Relaxed point defects in NaMoSSe (P-1)

Each is one defect in a periodic cell, named by the atoms that it adds and removes. Nearby atoms may have rearranged, and its site needn't be the most stable one. Unless it was free, the lattice is the bulk crystal's, which may come from another functional.

One interstitial Se atom (Mo16Na16S16Se17, charge +3, atomic moments summing to 0.9 μB), loosely relaxed in r2SCAN+rVV10:
65
Lattice="1.6235 -7.2918 -7.0109 -8.5897 -1.136 -7.0099 8.5626 5.028 -7.0057" pbc="T T T"
Se 3.318 -2.684 -18.64
Mo 1.466 -0.947 -17.58
Mo -0.283 -4.802 -17.537
Se 1.535 -3.404 -16.124
Se -1.74 -3.282 -16.13
Se 5.065 -3.342 -16.125
S 3.321 -0.374 -16.06
S -3.468 -6.352 -15.863
S -0.044 -0.203 -15.845
Na -1.814 -5.34 -14.008
Na 3.314 -2.303 -14.035
Na -0.105 -2.242 -13.979
Na -1.738 0.784 -13.991
Na 1.696 0.843 -13.993
Na 4.963 0.813 -14.029
Na -0.014 3.836 -14.028
Na 6.647 -2.24 -13.933
Se -5.123 -5.308 -12.312
S -0.079 -4.295 -12.172
S 3.393 1.931 -12.052
S 3.403 -4.189 -12.038
Se 8.469 -1.275 -11.956
S -0.008 1.933 -11.995
S -3.109 -3.873 -11.928
Se 1.653 -1.195 -11.896
Se -1.632 -1.104 -11.757
Se 5.112 -1.125 -11.842
Mo -3.389 -5.982 -10.581
Mo -5.21 -3.628 -10.617
Mo -0.358 -5.969 -10.524
Mo 1.497 -3.636 -10.545
Mo 5.293 -3.553 -10.546
Mo -3.619 0.129 -10.494
Mo 6.994 0.191 -10.493
Mo 5.224 2.511 -10.538
Mo -1.403 -3.458 -10.394
Mo 0.184 0.229 -10.382
Mo 3.248 0.191 -10.446
Mo 1.738 2.433 -10.387
Se 3.396 -2.162 -9.311
Se -6.922 -2.24 -9.175
Se -3.484 -2.24 -9.153
S 1.521 -5.488 -9.066
Se 6.634 4.055 -9.056
Se 0.142 -2.119 -8.992
S 5.15 0.784 -8.951
S -1.779 0.76 -8.944
S -1.853 -5.199 -8.842
S 1.747 0.833 -8.688
Na 3.117 -4.139 -7.784
Na 5.062 -1.153 -7.081
Na -5.205 -1.131 -7.086
Na -0.013 -4.275 -7.006
Na -1.704 -1.151 -7.002
Na -0.013 1.934 -6.973
Na 3.439 1.968 -6.985
Na 1.728 -1.113 -6.908
S -1.774 -3.201 -5.168
S 5.149 2.898 -5.189
Se -3.451 -0.138 -4.975
S 1.288 -2.825 -4.926
Se 3.42 -0.127 -4.92
Se -0.085 0.022 -4.784
Mo 1.89 1.334 -3.479
Mo -0.407 -2.371 -3.411

One interstitial Se atom (Mo16Na16S16Se17, charge -3, atomic moments summing to 0.8 μB), loosely relaxed in r2SCAN+rVV10:
65
Lattice="1.6235 -7.2918 -7.0109 -8.5897 -1.136 -7.0099 8.5626 5.028 -7.0057" pbc="T T T"
Se 3.328 -2.433 -18.757
Mo -0.282 -4.777 -17.526
Mo 1.373 -1.103 -17.493
Se 1.577 -3.4 -16.096
Se -1.736 -3.283 -16.1
Se 5.121 -3.164 -16.098
S 3.298 -0.351 -16.095
S -3.446 -6.383 -15.969
S -0.009 -0.167 -15.808
Na -1.791 -5.4 -14.061
Na 1.738 0.897 -14.086
Na 0 3.813 -14.071
Na -0.113 -2.238 -13.963
Na 3.32 -2.182 -14.043
Na 6.794 -2.231 -14.007
Na -1.726 0.778 -13.996
Na 5.043 0.83 -13.969
Na 1.674 -5.288 -13.885
S -3.99 -4.907 -12.569
S -0.264 -4.247 -12.148
S 3.353 1.807 -12.118
S 3.34 -4.033 -12.026
Se 8.415 -1.339 -11.915
Se 1.637 -1.189 -11.874
S 0.084 2.005 -11.924
Se 5.138 -1.107 -11.826
Se -3.512 -2.532 -11.55
Se -1.429 -0.913 -11.634
Mo -5.506 -3.903 -10.851
Mo -3.654 0.051 -10.664
Mo 5.295 -3.527 -10.57
Mo -3.354 -5.951 -10.531
Mo -0.37 -5.957 -10.516
Mo 1.43 -3.603 -10.535
Mo 4.932 2.525 -10.487
Mo 3.235 0.154 -10.421
Mo 7.005 0.221 -10.442
Mo 1.93 2.616 -10.411
Mo -1.502 -3.377 -10.288
Mo 0.321 0.326 -10.305
Se -6.672 -2.181 -9.291
Se 3.344 -2.28 -9.244
Se 6.817 3.91 -9.165
S 1.474 -5.446 -9.038
Se 0.167 -2.104 -8.936
S 5.134 0.76 -8.932
S -1.621 0.857 -8.858
S -1.851 -5.203 -8.837
S 1.865 0.99 -8.66
Se -3.242 -2.065 -8.636
Na 3.041 -4.324 -7.416
Na 4.932 -1.341 -7.224
Na 3.55 2.258 -7.153
Na -0.26 -4.228 -7.063
Na -5.193 -1.056 -6.987
Na 1.702 -1.204 -6.865
Na -1.572 -0.996 -6.829
S 1.41 -3.42 -5.262
Se 3.156 0.394 -5.292
S 5.196 2.933 -5.209
S -1.756 -3.056 -4.978
Se -3.494 -0.174 -4.907
Se -0.017 0.039 -4.795
Mo 0.146 -2.451 -3.532
Mo 1.81 1.472 -3.51

One interstitial S atom (Mo16Na16S17Se16, charge +2), loosely relaxed in r2SCAN+rVV10:
65
Lattice="1.6235 -7.2918 -7.0109 -8.5897 -1.136 -7.0099 8.5626 5.028 -7.0057" pbc="T T T"
Mo -0.294 -4.771 -17.588
Mo 1.64 -0.979 -17.578
Se 1.592 -3.39 -16.306
Se 5.061 -3.236 -16.19
Se -1.718 -3.311 -16.059
S 3.291 -0.156 -15.984
S -3.526 -6.459 -15.898
S 0.124 -0.159 -15.883
Na 7.145 -2.496 -14.256
Na 3.067 -2.394 -14.22
Na -5.149 -5.328 -14.059
Na -1.696 0.784 -14.057
Na -1.816 -5.362 -14.031
Na -0.08 -2.225 -14.033
Na 1.702 0.829 -13.954
S 5.171 -1.133 -13.545
S 0.008 -4.33 -12.296
S 3.427 1.751 -12.2
S -3.499 -4.143 -12.147
S 0.011 1.997 -12.066
S 3.398 -4.099 -12.025
Se -5.155 -7.376 -11.948
Se 1.65 -1.24 -11.915
Se 8.442 -1.235 -11.891
Se -1.679 -1.109 -11.901
Se 5.152 -1.136 -11.405
Mo -5.417 -3.56 -10.673
Mo -1.569 -3.6 -10.668
Mo 0.14 -5.986 -10.613
Mo -3.665 -5.874 -10.56
Mo 1.477 -3.591 -10.573
Mo -3.589 0.181 -10.57
Mo 1.915 2.617 -10.573
Mo 4.956 2.564 -10.571
Mo 5.264 -3.584 -10.474
Mo 0.168 0.263 -10.498
Mo 3.171 0.176 -10.444
Mo 7.07 0.295 -10.415
Se -3.492 -2.229 -9.397
Se 6.949 3.896 -9.331
S -1.718 -5.388 -9.161
Se 3.32 -2.253 -9.161
Se -6.846 -2.099 -9.155
Se -0.077 -2.18 -9.143
S -1.762 0.76 -9.027
S 5.098 0.848 -8.97
S 1.609 -5.24 -8.894
S 1.691 1.026 -8.822
Na -3.359 -3.768 -7.222
Na 1.721 -1.162 -7.108
Na -0.015 1.936 -7.075
Na -0.259 -4.312 -7.042
Na -5.078 -1.157 -7.02
Na -8.511 -1.116 -7.048
Na -1.712 -1.051 -6.985
Na 5.09 -1.062 -7.029
Na 3.394 2.07 -7.047
S 1.658 -3.269 -5.312
S 5.094 2.999 -5.209
S -1.69 -3.038 -5.024
Se 0.122 -0.083 -4.956
Se 3.352 -0.035 -4.963
Se -3.44 -0.021 -4.891
Mo 0.262 -2.423 -3.597
Mo 1.695 1.415 -3.47

One interstitial S atom (Mo16Na16S17Se16, charge +4), loosely relaxed in r2SCAN+rVV10:
65
Lattice="1.6235 -7.2918 -7.0109 -8.5897 -1.136 -7.0099 8.5626 5.028 -7.0057" pbc="T T T"
Se 3.321 -2.69 -18.731
Mo 1.515 -0.986 -17.611
Mo -0.287 -4.797 -17.544
Se 1.544 -3.396 -16.145
Se -1.736 -3.265 -16.136
Se 5.065 -3.349 -16.144
S 3.328 -0.389 -16.045
S -3.486 -6.331 -15.85
S -0.006 -0.191 -15.872
Na -1.792 -5.332 -14.035
Na 3.318 -2.312 -14.026
Na -0.095 -2.235 -13.988
Na -1.737 0.78 -13.995
Na 1.699 0.849 -13.986
Na 4.956 0.807 -14.024
Na 6.627 -2.256 -13.938
S -0.061 -4.298 -12.179
S -5.19 -5.357 -12.05
S 3.393 1.93 -12.052
S 3.407 -4.185 -12.027
S -3.128 -3.943 -11.961
Se 8.452 -1.277 -11.969
S -0.022 1.932 -12.012
Se 1.659 -1.197 -11.894
Se -1.647 -1.114 -11.768
Se 5.108 -1.123 -11.827
Mo -3.403 -5.99 -10.591
Mo -5.212 -3.628 -10.611
Mo 5.235 2.518 -10.551
Mo -0.335 -5.944 -10.515
Mo 1.499 -3.623 -10.542
Mo 5.291 -3.546 -10.536
Mo -3.63 0.134 -10.486
Mo 6.997 0.212 -10.503
Mo -1.417 -3.482 -10.422
Mo 0.175 0.228 -10.4
Mo 3.248 0.193 -10.442
Mo 1.719 2.443 -10.409
Se 3.382 -2.191 -9.269
Se -3.477 -2.254 -9.169
Se -6.93 -2.247 -9.185
Se 6.648 4.054 -9.071
S 1.557 -5.442 -9.033
Se 0.112 -2.131 -9.011
S -1.778 0.763 -8.956
S 5.154 0.792 -8.955
S -1.873 -5.2 -8.851
S 1.733 0.847 -8.709
Na 3.155 -4.134 -7.54
Na -5.169 -1.136 -7.123
Na 5.08 -1.14 -7.07
Na -0.033 -4.283 -7.026
Na -1.696 -1.137 -7.01
Na -0.011 1.937 -6.98
Na 3.433 1.963 -6.988
Na 8.561 4.963 -7.049
Na 1.72 -1.097 -6.932
S -1.783 -3.201 -5.189
S 5.137 2.895 -5.185
S 1.295 -2.844 -4.961
Se -3.427 -0.125 -4.973
Se 3.414 -0.135 -4.91
Se -0.075 0.031 -4.779
Mo 1.895 1.341 -3.469
Mo -0.412 -2.373 -3.439

One interstitial S atom (Mo16Na16S17Se16, charge -2), loosely relaxed in r2SCAN+rVV10:
65
Lattice="1.6235 -7.2918 -7.0109 -8.5897 -1.136 -7.0099 8.5626 5.028 -7.0057" pbc="T T T"
Mo -0.302 -4.756 -17.524
Mo 1.419 -0.988 -17.407
Se 1.562 -3.396 -16.106
Se -1.795 -3.279 -16.072
Se 5.115 -3.249 -16.023
S -3.497 -6.336 -15.874
S 3.332 -0.373 -15.93
S -0.054 -0.066 -15.753
Na -0.167 3.096 -14.258
Na -1.789 -5.395 -14.086
Na 1.608 -5.348 -13.987
Na -3.432 -2.282 -14.043
Na -0.053 -2.226 -14.042
Na 6.877 -2.179 -13.998
Na 1.754 0.75 -13.999
Na -4.996 -5.101 -13.911
Na 3.39 -2.278 -13.944
S -0.22 -4.309 -12.298
S 3.327 1.826 -12.168
S 3.33 -4.196 -12.052
S -3.45 -4.166 -11.994
Se 1.589 -1.18 -11.947
S 0.031 2.026 -11.937
Se 8.436 -1.252 -11.802
Se -1.68 -1.103 -11.811
Se 5.141 -1.103 -11.816
Se -5.2 -7.266 -11.649
Mo 1.267 -3.495 -10.653
Mo -0.311 -5.989 -10.614
Mo 5.254 -3.555 -10.558
Mo -5.368 -3.703 -10.545
Mo -1.593 -3.511 -10.534
Mo -3.631 0.148 -10.524
Mo 3.177 0.161 -10.48
Mo 4.871 2.538 -10.522
Mo -3.305 -5.911 -10.422
Mo 0.169 0.284 -10.408
Mo 6.994 0.271 -10.4
Mo 1.897 2.65 -10.446
S 1.701 -5.367 -9.476
Se 3.266 -2.28 -9.253
Se 6.737 3.939 -9.295
Se -3.523 -2.258 -9.182
Se -6.761 -2.145 -9.152
Se -0.054 -2.099 -9.059
S -1.767 0.765 -8.97
S 5.035 0.781 -8.967
S -1.667 -5.165 -8.847
S 1.742 0.974 -8.772
S 1.77 -5.633 -7.433
Na -3.49 -4.182 -7.024
Na 1.689 -1.178 -7.016
Na -1.823 -1.125 -6.99
Na 6.66 1.799 -7.016
Na -0.2 -4.072 -6.884
Na -5.496 -0.987 -6.935
Na 3.369 1.961 -6.916
S 5.141 2.954 -5.196
S 1.627 -3.277 -5.122
S -1.75 -3.023 -4.971
Se 3.499 -0.226 -5.008
Se -3.566 -0.126 -4.961
Se 0.077 -0.033 -4.905
Mo 2.125 1.252 -3.585
Mo 0.165 -2.384 -3.502

One interstitial S atom (Mo16Na16S17Se16, charge +1, atomic moments summing to 0.9 μB), loosely relaxed in r2SCAN+rVV10:
65
Lattice="1.6235 -7.2918 -7.0109 -8.5897 -1.136 -7.0099 8.5626 5.028 -7.0057" pbc="T T T"
Mo -0.309 -4.795 -17.595
Mo 1.444 -0.99 -17.594
Se 1.543 -3.404 -16.32
Se 5.083 -3.217 -16.199
Se -1.707 -3.311 -16.068
S 3.266 -0.291 -16.085
S -3.508 -6.435 -15.877
S 0.075 -0.117 -15.861
Na 7.101 -2.463 -14.248
Na 3.025 -2.445 -14.249
Na -1.798 -5.352 -14.036
Na -5.148 -5.33 -14.021
Na -0.082 -2.196 -14.042
Na -1.693 0.821 -14.04
Na 1.759 0.795 -14.007
S 5.073 -1.155 -13.539
S 0.025 -4.307 -12.293
S 3.407 1.747 -12.196
S -3.455 -4.129 -12.149
S 0.02 1.991 -12.066
S 3.414 -4.106 -12.024
Se -5.192 -7.319 -11.924
Se 8.41 -1.277 -11.949
Se 1.664 -1.234 -11.903
Se -1.672 -1.103 -11.891
Se 5.148 -1.131 -11.398
Mo -5.406 -3.611 -10.673
Mo -1.535 -3.568 -10.661
Mo 0.117 -5.956 -10.601
Mo -3.474 -5.868 -10.567
Mo 1.501 -3.593 -10.564
Mo -3.622 0.155 -10.565
Mo 1.908 2.642 -10.575
Mo 4.941 2.565 -10.577
Mo 5.268 -3.578 -10.472
Mo 0.173 0.263 -10.489
Mo 3.178 0.188 -10.426
Mo 7.074 0.286 -10.437
Se -3.496 -2.244 -9.386
Se 6.927 3.923 -9.321
Se -6.822 -2.124 -9.155
S -1.656 -5.302 -9.08
Se 3.332 -2.252 -9.139
Se -0.037 -2.163 -9.129
S -1.773 0.74 -9.034
S 5.108 0.869 -8.962
S 1.65 -5.269 -8.911
S 1.693 1.054 -8.817
Na -3.386 -3.805 -7.242
Na 1.72 -1.142 -7.095
Na -0.045 1.919 -7.089
Na 3.402 2.072 -7.056
Na -0.203 -4.294 -7.007
Na -8.494 -1.12 -7.025
Na -5.127 -1.134 -6.977
Na -1.71 -1.089 -7.01
Na 5.111 -1.053 -7.038
S 1.625 -3.262 -5.305
S 5.079 2.972 -5.211
S -1.703 -3.04 -5.033
Se 0.114 -0.062 -4.95
Se 3.356 -0.067 -4.972
Se -3.404 -0.038 -4.935
Mo 0.234 -2.408 -3.588
Mo 1.775 1.402 -3.476

One interstitial S atom (Mo16Na16S17Se16, charge +3, atomic moments summing to 0.9 μB), loosely relaxed in r2SCAN+rVV10:
65
Lattice="1.6235 -7.2918 -7.0109 -8.5897 -1.136 -7.0099 8.5626 5.028 -7.0057" pbc="T T T"
Se 3.329 -2.689 -18.677
Mo 1.505 -0.966 -17.606
Mo -0.285 -4.798 -17.546
Se 1.541 -3.4 -16.14
Se 5.064 -3.353 -16.133
Se -1.736 -3.273 -16.136
S 3.326 -0.383 -16.046
S -3.482 -6.339 -15.852
S -0.024 -0.197 -15.871
Na 1.61 -5.353 -13.987
Na -1.801 -5.334 -14.024
Na 3.319 -2.309 -14.033
Na -0.099 -2.236 -13.989
Na -1.736 0.784 -14.004
Na 1.697 0.843 -13.993
Na 4.967 0.812 -14.029
Na -0.016 3.833 -14.042
Na 6.641 -2.244 -13.947
S -0.072 -4.295 -12.179
S -5.177 -5.336 -12.107
S 3.398 1.917 -12.053
S 3.402 -4.186 -12.03
S -3.138 -3.934 -11.964
Se 8.466 -1.271 -11.975
S -0.015 1.928 -12.01
Se 1.653 -1.201 -11.895
Se -1.648 -1.107 -11.771
Se 5.11 -1.13 -11.836
Mo -3.407 -5.984 -10.592
Mo -5.212 -3.632 -10.612
Mo -0.342 -5.955 -10.517
Mo 1.493 -3.632 -10.54
Mo 5.29 -3.551 -10.54
Mo -3.629 0.134 -10.49
Mo 6.997 0.199 -10.503
Mo 5.232 2.51 -10.543
Mo -1.422 -3.461 -10.423
Mo 0.175 0.227 -10.394
Mo 3.243 0.181 -10.442
Mo 1.733 2.431 -10.406
Se 3.384 -2.194 -9.276
Se -6.924 -2.24 -9.178
Se -3.485 -2.242 -9.162
Se 6.644 4.056 -9.066
S 1.549 -5.453 -9.039
Se 0.118 -2.121 -9.006
S -1.78 0.766 -8.953
S 5.152 0.783 -8.956
S -1.865 -5.197 -8.855
S 1.734 0.838 -8.698
Na 3.153 -4.14 -7.578
Na -5.187 -1.133 -7.094
Na 5.077 -1.143 -7.069
Na -0.028 -4.272 -7.029
Na -1.698 -1.139 -7.007
Na 3.434 1.962 -6.989
Na 1.725 -1.109 -6.925
S -1.775 -3.197 -5.183
S 5.141 2.899 -5.19
S 1.305 -2.844 -4.962
Se -3.436 -0.127 -4.976
Se 3.414 -0.131 -4.914
Se -0.075 0.032 -4.784
Mo 1.895 1.341 -3.471
Mo -0.401 -2.36 -3.436

Na in place of one Mo atom (Mo15Na17S16Se16, charge +1), relaxed in r2SCAN+rVV10:
64
Lattice="1.6235 -7.2918 -7.0109 -8.5897 -1.136 -7.0099 8.5626 5.028 -7.0057" pbc="T T T"
Mo -0.312 -4.781 -17.557
Mo 1.432 -0.98 -17.521
Se 1.562 -3.389 -16.238
Se -1.751 -3.267 -16.099
Se 5.045 -3.478 -15.939
S 3.144 -0.242 -15.931
S -3.484 -6.297 -15.839
S -0.039 -0.112 -15.849
Na 1.619 -5.326 -14.064
Na -0.053 -2.22 -14.063
Na 3.348 -2.233 -14.054
Na -1.853 -5.347 -13.95
Na -3.473 -2.298 -14.008
Na 6.728 -2.263 -14.043
Na 10.104 -2.263 -14.029
Na 1.599 0.885 -13.952
Na -5.171 -5.357 -13.942
S -0.083 -4.329 -12.257
S 3.371 1.796 -12.192
S 3.41 -4.14 -12.057
Se -5.335 -7.435 -11.993
S -0.023 1.965 -12.022
S -3.509 -4.096 -11.932
Se 1.617 -1.257 -11.948
Se 8.413 -1.251 -11.925
Se -1.712 -1.133 -11.826
Se 5.136 -1.118 -11.83
Mo -0.136 -5.958 -10.556
Mo 1.462 -3.625 -10.596
Mo -1.54 -3.545 -10.557
Mo -5.537 -3.585 -10.496
Mo 5.274 -3.525 -10.534
Mo -3.652 0.136 -10.495
Mo 3.183 0.144 -10.505
Mo 0.156 0.227 -10.478
Mo 7.016 0.262 -10.482
Mo 4.897 2.543 -10.525
Mo 1.874 2.594 -10.527
Na -3.53 -6.271 -10.436
Se -3.535 -2.293 -9.202
Se 3.324 -2.262 -9.22
Se 6.797 3.946 -9.226
Se 0.025 -2.162 -9.118
Se -6.898 -2.068 -9.067
S 1.67 -5.325 -9.001
S 5.073 0.749 -9.012
S -1.778 0.763 -8.991
S -1.655 -5.194 -8.907
S 1.702 0.946 -8.827
Na -3.46 -4.227 -7.048
Na -0.057 -4.228 -6.986
Na -5.122 -1.101 -6.963
Na -1.715 -1.148 -7.041
Na 1.715 -1.147 -7.03
Na 6.791 1.962 -7.041
Na 3.401 1.844 -6.949
S 1.612 -3.217 -5.194
S 5.109 2.918 -5.189
S -1.73 -3.021 -5.016
Se -3.326 -0.132 -4.974
Se 3.375 -0.134 -4.91
Se 0.11 0.017 -4.859
Mo 0.156 -2.358 -3.529
Mo 1.947 1.404 -3.483

Na in place of one Mo atom (Mo15Na17S16Se16, charge +3), relaxed in r2SCAN+rVV10:
64
Lattice="1.6235 -7.2918 -7.0109 -8.5897 -1.136 -7.0099 8.5626 5.028 -7.0057" pbc="T T T"
Mo -0.307 -4.777 -17.573
Mo 1.469 -0.986 -17.53
Se 1.572 -3.392 -16.241
Se -1.785 -3.308 -16.111
Se 5.061 -3.552 -15.962
S -3.557 -6.392 -15.904
S -0.042 -0.177 -15.856
S 3.153 -0.223 -15.929
Na -0.053 -2.259 -14.057
Na 6.731 -2.261 -14.077
Na 3.338 -2.242 -14.069
Na 1.614 -5.332 -14.048
Na -3.486 -2.285 -13.978
Na 10.066 -2.261 -14.042
Na 1.593 0.887 -13.97
Na -5.12 -5.367 -13.899
Na -1.887 -5.369 -13.917
S -0.045 -4.328 -12.225
S 3.393 1.796 -12.199
S 3.352 -4.136 -12.057
S -0.054 1.932 -12.057
Se -5.384 -7.485 -11.976
S -3.498 -4.08 -11.918
Se 1.6 -1.231 -11.921
Se 8.384 -1.246 -11.917
Se -1.708 -1.151 -11.837
Se 5.111 -1.14 -11.836
Mo 1.472 -3.57 -10.561
Mo 5.241 -3.568 -10.551
Mo 4.944 2.511 -10.554
Mo 0.053 -5.98 -10.532
Mo -5.5 -3.575 -10.492
Mo -1.507 -3.544 -10.528
Mo -3.561 0.185 -10.5
Mo 3.186 0.16 -10.493
Mo 0.096 0.255 -10.452
Mo 6.97 0.257 -10.473
Mo 1.853 2.558 -10.545
Na -3.548 -6.299 -10.437
Se -3.508 -2.276 -9.205
Se 3.343 -2.242 -9.217
Se 6.836 3.92 -9.23
Se -6.938 -2.074 -9.079
Se -0.002 -2.114 -9.105
S -1.617 -5.238 -8.964
S 5.063 0.737 -9
S 1.618 -5.203 -8.866
S -1.784 0.812 -8.947
S 1.681 0.923 -8.824
Na -3.451 -4.256 -7.087
Na 6.778 1.942 -7.077
Na -0.112 -4.193 -6.956
Na -1.791 -1.159 -7.045
Na 1.754 -1.178 -7.03
Na -5.132 -1.123 -6.954
Na 3.367 1.84 -6.912
S 1.649 -3.219 -5.196
S 5.113 2.94 -5.207
S -1.712 -3.028 -5.021
Se -3.351 -0.142 -4.95
Se 0.084 -0.07 -4.89
Se 3.352 -0.079 -4.839
Mo 0.172 -2.408 -3.531
Mo 1.654 1.431 -3.451

Na in place of one Mo atom (Mo15Na17S16Se16, charge -1, atomic moments summing to 1.7 μB), relaxed in r2SCAN+rVV10:
64
Lattice="1.6235 -7.2918 -7.0109 -8.5897 -1.136 -7.0099 8.5626 5.028 -7.0057" pbc="T T T"
Mo -0.319 -4.784 -17.552
Mo 1.406 -0.978 -17.503
Se 1.555 -3.405 -16.225
Se -1.756 -3.273 -16.092
Se 5.04 -3.479 -15.948
S 3.125 -0.24 -15.902
S -3.48 -6.299 -15.83
S -0.074 -0.143 -15.849
Na -0.056 -2.235 -14.057
Na 3.341 -2.229 -14.075
Na 6.721 -2.239 -14.068
Na -3.469 -2.296 -13.976
Na 10.109 -2.27 -14.014
Na 1.582 0.869 -13.966
Na -5.157 -5.37 -13.897
Na -1.861 -5.344 -13.914
S -0.058 -4.333 -12.244
S 3.363 1.768 -12.192
S 3.409 -4.147 -12.054
Se -5.325 -7.453 -11.979
S -3.503 -4.122 -11.99
S -0.02 1.961 -12.014
Se 1.612 -1.28 -11.943
Se 8.404 -1.26 -11.918
Se -1.715 -1.116 -11.85
Se 5.117 -1.131 -11.839
Mo 1.486 -3.652 -10.568
Mo -1.524 -3.497 -10.578
Mo -0.136 -5.958 -10.535
Mo -5.541 -3.551 -10.534
Mo 5.277 -3.531 -10.533
Mo -3.655 0.143 -10.5
Mo 3.169 0.121 -10.497
Mo 0.152 0.211 -10.479
Mo 6.97 0.255 -10.483
Mo 4.896 2.51 -10.528
Mo 1.867 2.572 -10.523
Na -3.549 -6.221 -10.419
Se -3.537 -2.269 -9.219
Se 3.333 -2.279 -9.199
Se 6.78 3.932 -9.218
Se 0.029 -2.177 -9.093
Se -6.91 -2.079 -9.052
S 1.667 -5.367 -8.984
S 5.051 0.735 -9.001
S -1.781 0.753 -8.989
S -1.665 -5.194 -8.892
S 1.691 0.928 -8.818
Na -3.491 -4.241 -7.099
Na 6.779 1.962 -7.056
Na -0.074 -4.243 -6.985
Na -1.733 -1.156 -7.031
Na 1.711 -1.169 -7.017
Na -5.133 -1.115 -6.953
Na -0.011 1.95 -7.045
Na 3.386 1.858 -6.95
S 1.586 -3.23 -5.197
S 5.11 2.92 -5.197
S -1.742 -3.022 -5.023
Se -3.337 -0.135 -4.954
Se 3.359 -0.116 -4.921
Se 0.106 0.015 -4.853
Mo 0.134 -2.378 -3.52
Mo 1.941 1.403 -3.47

Na in place of one Mo atom (Mo15Na17S16Se16, charge -3, atomic moments summing to 1.7 μB), relaxed in r2SCAN+rVV10:
64
Lattice="1.6235 -7.2918 -7.0109 -8.5897 -1.136 -7.0099 8.5626 5.028 -7.0057" pbc="T T T"
Mo -0.317 -4.781 -17.557
Mo 1.389 -0.984 -17.511
Se 1.552 -3.402 -16.221
Se -1.758 -3.286 -16.079
Se 5.04 -3.468 -15.953
S 3.125 -0.26 -15.913
S -3.477 -6.298 -15.826
S -0.073 -0.15 -15.839
Na 3.339 -2.227 -14.071
Na 6.734 -2.215 -14.093
Na -3.464 -2.299 -13.958
Na -0.066 -2.254 -14.029
Na 10.116 -2.241 -14.025
Na 1.587 0.878 -13.986
Na -1.877 -5.364 -13.868
Na -5.148 -5.35 -13.893
S -0.043 -4.36 -12.24
S 3.362 1.761 -12.197
Se -5.327 -7.415 -11.975
S -3.504 -4.125 -11.979
S 3.397 -4.136 -12.041
S -0.018 1.989 -12.029
Se 1.604 -1.253 -11.947
Se 8.393 -1.263 -11.917
Se -1.705 -1.11 -11.853
Se 5.113 -1.134 -11.834
Mo -5.529 -3.564 -10.553
Mo -1.462 -3.5 -10.563
Mo -0.116 -6.006 -10.527
Mo 1.458 -3.635 -10.546
Mo 5.274 -3.534 -10.531
Mo -3.657 0.142 -10.504
Mo 3.166 0.127 -10.496
Mo 0.159 0.241 -10.486
Mo 6.967 0.246 -10.47
Mo 4.896 2.506 -10.536
Mo 1.866 2.591 -10.535
Na -3.49 -6.205 -10.422
Se -3.532 -2.267 -9.229
Se 3.329 -2.277 -9.194
Se 6.781 3.903 -9.206
Se -6.904 -2.086 -9.06
Se 0.017 -2.131 -9.093
S 1.65 -5.355 -8.975
S 5.045 0.736 -8.99
S -1.779 0.752 -8.994
S -1.661 -5.202 -8.849
S 1.693 0.957 -8.826
Na -3.488 -4.25 -7.128
Na -0.072 -4.223 -7.007
Na -1.738 -1.178 -7.038
Na 1.705 -1.167 -7.028
Na -5.15 -1.118 -6.96
Na -0.014 1.938 -7.036
Na 6.785 1.959 -7.043
Na 3.379 1.872 -6.941
S 1.578 -3.236 -5.205
S 5.107 2.926 -5.199
S -1.75 -3.045 -5.013
Se -3.364 -0.194 -5.014
Se 3.355 -0.118 -4.929
Se 0.105 -0.009 -4.865
Mo 0.132 -2.386 -3.519
Mo 1.94 1.397 -3.456

Na in place of one Mo atom (Mo15Na17S16Se16, charge -2, atomic moments summing to 0.9 μB), relaxed in r2SCAN+rVV10:
64
Lattice="1.6235 -7.2918 -7.0109 -8.5897 -1.136 -7.0099 8.5626 5.028 -7.0057" pbc="T T T"
Mo -0.32 -4.785 -17.554
Mo 1.391 -0.987 -17.51
Se 1.551 -3.408 -16.226
Se -1.754 -3.284 -16.08
Se 5.039 -3.469 -15.962
S 3.129 -0.262 -15.922
S -3.479 -6.302 -15.832
S -0.074 -0.15 -15.84
Na 3.34 -2.227 -14.076
Na 6.72 -2.223 -14.086
Na -3.465 -2.294 -13.966
Na -0.058 -2.253 -14.039
Na 10.099 -2.255 -14.022
Na 1.585 0.869 -13.986
Na -5.143 -5.36 -13.89
Na -1.872 -5.366 -13.88
S -0.044 -4.351 -12.228
S 3.357 1.759 -12.195
Se -5.342 -7.427 -11.977
S -3.498 -4.127 -11.985
S 3.403 -4.133 -12.043
S -0.019 1.973 -12.021
Se 1.614 -1.264 -11.944
Se 8.394 -1.266 -11.918
Se -1.71 -1.108 -11.856
Se 5.115 -1.133 -11.834
Mo 1.489 -3.617 -10.553
Mo -1.493 -3.482 -10.562
Mo -0.102 -6 -10.527
Mo -5.537 -3.557 -10.546
Mo 5.277 -3.531 -10.53
Mo -3.656 0.144 -10.504
Mo 3.172 0.124 -10.49
Mo 0.151 0.221 -10.48
Mo 6.97 0.247 -10.473
Mo 4.894 2.507 -10.537
Mo 1.864 2.582 -10.529
Na -3.51 -6.229 -10.433
Se -3.538 -2.266 -9.229
Se 3.346 -2.269 -9.186
Se 6.781 3.909 -9.214
Se -6.909 -2.084 -9.056
Se 0.036 -2.135 -9.08
S 1.672 -5.34 -8.97
S 5.05 0.739 -8.99
S -1.783 0.754 -8.995
S -1.668 -5.189 -8.871
S 1.691 0.947 -8.82
Na -3.501 -4.252 -7.121
Na -0.075 -4.231 -6.998
Na -1.744 -1.175 -7.033
Na 1.717 -1.165 -7.016
Na -0.015 1.943 -7.038
Na 3.382 1.875 -6.955
Na 6.787 1.969 -7.046
Na -5.155 -1.115 -6.949
S 1.579 -3.238 -5.203
S 5.106 2.928 -5.201
S -1.748 -3.044 -5.016
Se -3.358 -0.184 -5.004
Se 3.353 -0.11 -4.925
Se 0.105 -0.004 -4.859
Mo 0.133 -2.388 -3.52
Mo 1.934 1.408 -3.469
